Relaxed surfaces of HfFe4P2 (P42/mnm)

Miller indices refer to the conventional cell with roughly a = 6.9 Å, c = 3.6 Å. A slab's termination, or an adsorbate's site, needn't be the most stable one. Unless it was free, the lattice is the bulk crystal's, which may come from another functional.

A (110) slab (24 Fe, 6 Hf and 12 P atoms, net moment 56.4 μB), relaxed in r2SCAN with the first 14 atoms held:
42
Lattice="3.6206 0 0 0 9.8917 0 0 0 28.6041" pbc="T T F"
Fe 1.81 2.825 12.446
Fe 1.81 7.067 12.446
Fe 0 1.233 13.333
P 1.81 4.946 13.291
Fe 0 8.658 13.333
Fe 0 3.712 14.037
Fe 0 6.179 14.037
P 1.81 0 14.08
Fe 1.81 2.121 14.925
Fe 1.81 7.771 14.925
Hf 0 0 16.158
P 0 2.868 16.158
Hf 1.81 4.946 16.158
P 0 7.024 16.158
Fe 1.81 2.258 7.631
Fe 1.81 7.634 7.631
P 1.81 0 8.209
Fe 0 3.656 8.496
Fe 0 6.236 8.496
Fe 0 1.215 9.04
Fe 0 8.676 9.04
P 1.81 4.946 9.06
Fe 1.81 2.836 10.012
Fe 1.81 7.056 10.012
Hf 1.81 0 11.165
P 0 2.074 11.192
Hf 0 4.946 11.247
P 0 7.818 11.192
Fe 1.81 2.143 17.417
Fe 1.81 7.749 17.417
P 1.81 0 18.235
Fe 0 3.697 18.272
Fe 0 6.195 18.272
P 1.81 4.946 18.93
Fe 0 1.259 19.024
Fe 0 8.632 19.024
Fe 1.81 2.869 20.034
Fe 1.81 7.023 20.034
Hf 0 4.946 20.799
Hf 1.81 0 20.892
P 0 2.04 21.295
P 0 7.852 21.295

A (211) slab (40 Fe, 10 Hf and 20 P atoms, net moment 95.7 μB), relaxed in r2SCAN:
70
Lattice="7.876 0 0 -3.3287 9.5014 0 0 0 26.0792" pbc="T T F"
Fe 4.27 1.069 7.521
P 3.104 3.039 7.51
P -0.149 8.617 7.904
P -0.682 2.502 7.966
Fe 2.038 8.353 8.062
Fe 1.113 3.867 8.154
Hf 1.375 0.914 8.459
Fe -1.212 4.748 8.463
Fe 0.597 6.456 8.492
Fe -1.768 7.204 8.491
Hf 3.629 5.448 8.571
Fe 5.075 2.869 8.841
P 4.122 8.135 8.797
Fe 6.432 0.699 9.148
Fe 4.066 0.673 9.88
Fe 2.693 2.987 9.871
P 1.507 5.016 10.078
P 5.436 4.525 10.415
Fe -0.735 8.344 10.407
Fe -0.57 5.877 10.558
Fe 4.98 6.812 10.637
Hf -0.241 2.858 10.694
Hf 2.149 7.633 10.775
Fe -3.202 9.28 10.841
P 2.007 1.082 10.995
Fe 3.407 4.983 11.346
P 5.902 0.737 11.395
Fe 4.68 2.684 11.488
Fe 1.04 5.131 12.312
P -0.024 7.186 12.345
Fe 2.282 2.904 12.372
P 3.902 6.801 12.713
Fe -2.084 8.062 12.756
Fe 0.735 1.079 12.944
Hf 3.715 0.291 13.04
Hf 5.989 5.042 13.04
Fe 3.367 9.005 13.135
Fe 6.186 2.023 13.323
P 0.199 3.284 13.366
P 4.126 2.898 13.734
Fe 1.819 7.18 13.707
Fe 3.061 4.953 13.767
Fe -0.579 7.4 14.591
Fe 0.695 5.101 14.734
P -1.801 9.348 14.684
P 2.095 9.002 15.084
Fe 7.303 0.804 15.238
Hf 1.952 2.451 15.304
Fe -0.879 3.272 15.442
Hf 4.343 7.226 15.385
Fe 4.672 4.207 15.522
Fe 4.836 1.74 15.672
P -1.334 5.559 15.664
P 2.595 5.069 16.001
Fe 1.409 7.097 16.208
Fe 0.035 9.411 16.2
Fe -2.331 9.386 16.931
Fe -0.973 7.215 17.238
P -0.02 1.949 17.283
Hf 0.472 4.637 17.508
Fe 5.87 2.881 17.588
Fe 3.505 3.629 17.587
Fe 5.314 5.336 17.617
Hf 2.727 9.171 17.62
Fe 2.989 6.218 17.925
Fe 2.063 1.732 18.017
P 4.784 7.582 18.114
P 4.25 1.468 18.175
P 0.998 7.046 18.569
Fe -0.169 9.016 18.558

A (221) slab (48 Fe, 12 Hf and 24 P atoms, net moment 115.3 μB), relaxed in r2SCAN with the first 30 atoms held:
84
Lattice="9.8917 0 0 4.9458 8.769 0 0 0 26.9264" pbc="T T F"
P 4.946 3.312 11.258
Hf 9.892 7.474 11.584
P 9.892 2.867 11.91
Fe 8.658 4.783 12.315
Fe 11.125 4.783 12.315
P 2.868 0.2 12.605
P 7.024 0.2 12.605
Hf 9.892 0.2 12.605
Fe 2.121 2.391 12.608
Fe 7.771 2.391 12.608
Fe 7.067 6.779 12.603
Fe 12.716 6.779 12.603
Fe 3.712 4.386 12.896
Fe 6.179 4.386 12.896
P 4.946 6.302 13.3
Hf 4.946 1.695 13.626
P 9.892 5.857 13.952
Fe 8.658 7.773 14.357
Fe 11.125 7.773 14.357
Fe 2.121 0.999 14.645
Fe 7.771 0.999 14.645
P 2.868 3.19 14.647
P 7.024 3.19 14.647
Hf 9.892 3.19 14.647
Fe 7.771 5.38 14.65
Fe 12.013 5.38 14.65
Fe 6.179 7.376 14.938
Fe 13.604 7.376 14.938
P 9.892 0.523 15.342
Hf 4.946 4.685 15.668
P 4.946 5.73 7.806
Hf 9.892 1.508 7.875
P 1.958 3.205 8.248
P 7.933 3.205 8.248
Fe 6.209 7.672 8.295
Fe 13.575 7.672 8.295
Fe 2.727 1.032 8.533
Fe 7.165 1.032 8.533
Fe 7.079 5.297 8.529
Fe 12.704 5.297 8.529
P 4.946 0.588 8.599
Hf 4.946 3.224 8.658
Fe 8.629 7.456 8.927
Fe 11.154 7.456 8.927
Hf 9.892 4.545 9.62
P 4.946 8.712 9.961
Fe 1.27 1.896 10.267
Fe 8.622 1.896 10.267
Fe 2.824 3.785 10.472
Fe 7.068 3.785 10.472
Hf 4.946 5.993 10.599
P 7.811 6.023 10.561
P 11.972 6.023 10.561
Fe 7.038 8.198 10.608
Fe 12.745 8.198 10.608
Fe 3.751 1.308 10.74
Fe 6.141 1.308 10.74
P 4.946 0.154 15.935
Fe 3.736 2.107 16.546
Fe 6.156 2.107 16.546
Fe 7.812 3.974 16.638
Fe 11.971 3.974 16.638
P 7.04 6.151 16.688
Hf 9.892 6.196 16.654
P 12.744 6.151 16.688
Fe 7.78 8.373 16.709
Fe 12.003 8.373 16.709
Fe 1.259 1.532 17.016
Fe 8.632 1.532 17.016
P 9.892 3.426 17.39
Hf 4.946 7.636 17.627
Fe 3.72 4.778 18.305
Fe 6.172 4.778 18.305
Hf 4.946 0.24 18.555
Fe 2.716 2.433 18.722
Fe 7.176 2.433 18.722
P 4.946 2.869 18.665
Fe 7.755 6.922 18.723
Fe 12.029 6.922 18.723
Fe 8.589 4.685 18.812
Fe 11.195 4.685 18.812
P 2.031 0.241 18.871
P 7.861 0.241 18.871
P 9.892 6.531 19.461

A (201) slab (40 Fe, 10 Hf and 20 P atoms, net moment 96 μB), relaxed in r2SCAN:
70
Lattice="6.9945 0 0 0 10.0676 0 0 0 27.2221" pbc="T T F"
P 5.663 1.905 7.466
Fe 5.871 9.697 7.588
Fe 6.403 7.098 7.822
P 1.41 6.159 8.161
Hf 6.983 3.969 8.33
Fe 0.64 0.987 8.417
Fe 1.209 8.559 8.358
P 4.561 8.091 8.573
Fe 4.195 3.148 8.742
Fe 4.729 5.75 9
P 2.078 2.511 9.257
Hf 3.448 0.212 9.372
Fe 2.447 4.744 9.685
Fe 2.827 7.201 9.669
Fe 5.811 1.776 9.925
Fe 6.341 9.245 9.877
P 5.535 4.062 10.46
Hf 0.094 6.393 10.629
P 1.476 8.789 10.67
Fe 1.09 1.004 10.843
Fe 0.704 3.461 10.968
Fe 4.626 8.082 11.109
Fe 4.137 5.646 11.363
P 4.995 0.326 11.513
Hf 3.476 2.722 11.76
P 2.041 5.059 11.998
Fe 2.849 9.882 12.142
Fe 2.379 7.329 12.187
Fe 6.289 1.998 12.46
Fe 5.882 4.462 12.662
P 5.542 6.739 12.807
Hf 6.984 9.088 12.911
P 1.421 1.415 13.104
Fe 1.114 3.644 13.484
Fe 0.651 6.166 13.537
Fe 4.611 0.786 13.739
Fe 4.149 8.331 13.685
P 4.918 3.014 14.118
Hf 3.487 5.409 14.312
P 2.044 7.757 14.415
Fe 2.385 10.035 14.561
Fe 2.791 2.431 14.762
Fe 5.876 7.168 15.035
Fe 6.346 4.615 15.08
P 5.539 9.438 15.224
Hf 6.973 1.708 15.462
P 1.498 4.104 15.71
Fe 0.639 8.851 15.859
Fe 1.128 6.415 16.113
Fe 4.202 0.968 16.254
Fe 4.587 3.426 16.379
P 4.973 5.708 16.552
Hf 3.591 8.104 16.593
P 2.037 0.367 16.762
Fe 2.314 2.653 17.297
Fe 2.844 5.252 17.345
Fe 5.944 9.752 17.537
Fe 6.325 7.296 17.553
Hf 6.945 4.217 17.85
P 5.576 1.919 17.965
Fe 1.231 8.747 18.222
Fe 0.697 1.281 18.48
P 1.064 6.406 18.65
Fe 4.137 3.443 18.805
Hf 3.486 0.461 18.892
Fe 4.706 5.938 18.864
P 4.908 8.338 19.062
Fe 2.906 7.399 19.4
Fe 2.374 4.8 19.634
P 2.166 2.524 19.757

A (301) slab (48 Fe, 12 Hf and 24 P atoms, net moment 115.2 μB), relaxed in r2SCAN:
84
Lattice="6.9945 0 0 0 12.9189 0 0 0 26.7613" pbc="T T F"
P 5.59 12.323 7.459
Hf 6.971 1.538 7.941
P 5.21 5.478 7.874
Fe 5.905 10.145 8.048
Fe 4.728 3.318 8.135
Fe 4.203 0.972 8.418
Fe 6.313 7.399 8.418
Fe 0.644 11.705 8.521
Fe 2.94 5.183 8.68
P 2.117 0.432 9.047
Fe 2.354 2.771 9.01
Fe 1.003 9.164 8.955
P 1.373 6.816 9.092
P 4.794 8.766 9.461
Hf 0.024 4.53 9.632
Hf 3.444 11.038 9.567
Fe 5.795 12.699 9.871
P 5.536 2.122 9.975
Fe 4.699 6.459 9.988
Fe 2.816 8.118 10.337
Fe 6.34 10.326 10.41
Fe 0.722 1.674 10.541
Fe 4.165 3.95 10.488
Fe 1.133 12.159 10.888
Fe 2.334 5.756 11
P 1.484 9.872 11.119
P 2.049 3.457 11.243
Hf 0.014 7.562 11.426
Hf 3.467 1.107 11.481
Fe 4.569 9.31 11.75
P 4.908 11.634 11.726
P 5.59 5.233 11.808
Fe 5.87 2.979 11.997
Fe 6.284 0.506 12.273
Fe 4.118 6.893 12.355
Fe 2.808 11.219 12.421
Fe 0.667 4.773 12.574
Fe 2.393 8.725 12.844
P 1.423 0.074 13.046
Fe 1.101 2.315 12.952
P 1.998 6.517 13.179
Hf 6.987 10.627 13.311
Hf 3.49 4.221 13.45
P 5.495 8.332 13.583
P 4.92 1.856 13.715
Fe 4.599 12.534 13.81
Fe 5.89 6.123 13.917
Fe 4.164 10.075 14.187
Fe 6.305 3.63 14.341
Fe 0.621 7.955 14.406
Fe 2.787 1.424 14.489
Fe 2.373 11.869 14.765
P 1.41 3.215 15.035
Fe 1.072 5.539 15.012
P 2.093 9.616 14.953
Hf 6.964 0.823 15.281
Hf 3.511 7.286 15.335
P 5.546 11.392 15.519
P 4.982 4.976 15.642
Fe 5.831 9.093 15.761
Fe 4.63 2.69 15.873
Fe 4.219 0.256 16.22
Fe 0.668 10.899 16.273
Fe 2.843 4.523 16.351
Fe 6.314 6.731 16.424
Fe 1.201 8.39 16.774
P 2.038 12.727 16.786
Fe 2.297 2.15 16.891
Hf 3.521 10.319 17.129
Hf 6.941 3.81 17.194
P 1.296 6.083 17.3
P 5.614 1.497 17.715
P 4.87 8.032 17.67
Fe 4.5 5.684 17.806
Fe 5.851 12.078 17.751
Fe 6.438 9.665 18.081
Fe 4.141 3.144 18.24
Fe 0.706 0.958 18.343
Fe 2.816 7.449 18.343
Fe 1.231 11.531 18.626
Fe 2.407 4.703 18.714
Hf 3.474 0.392 18.821
P 1.713 9.371 18.887
P 2.092 2.526 19.302
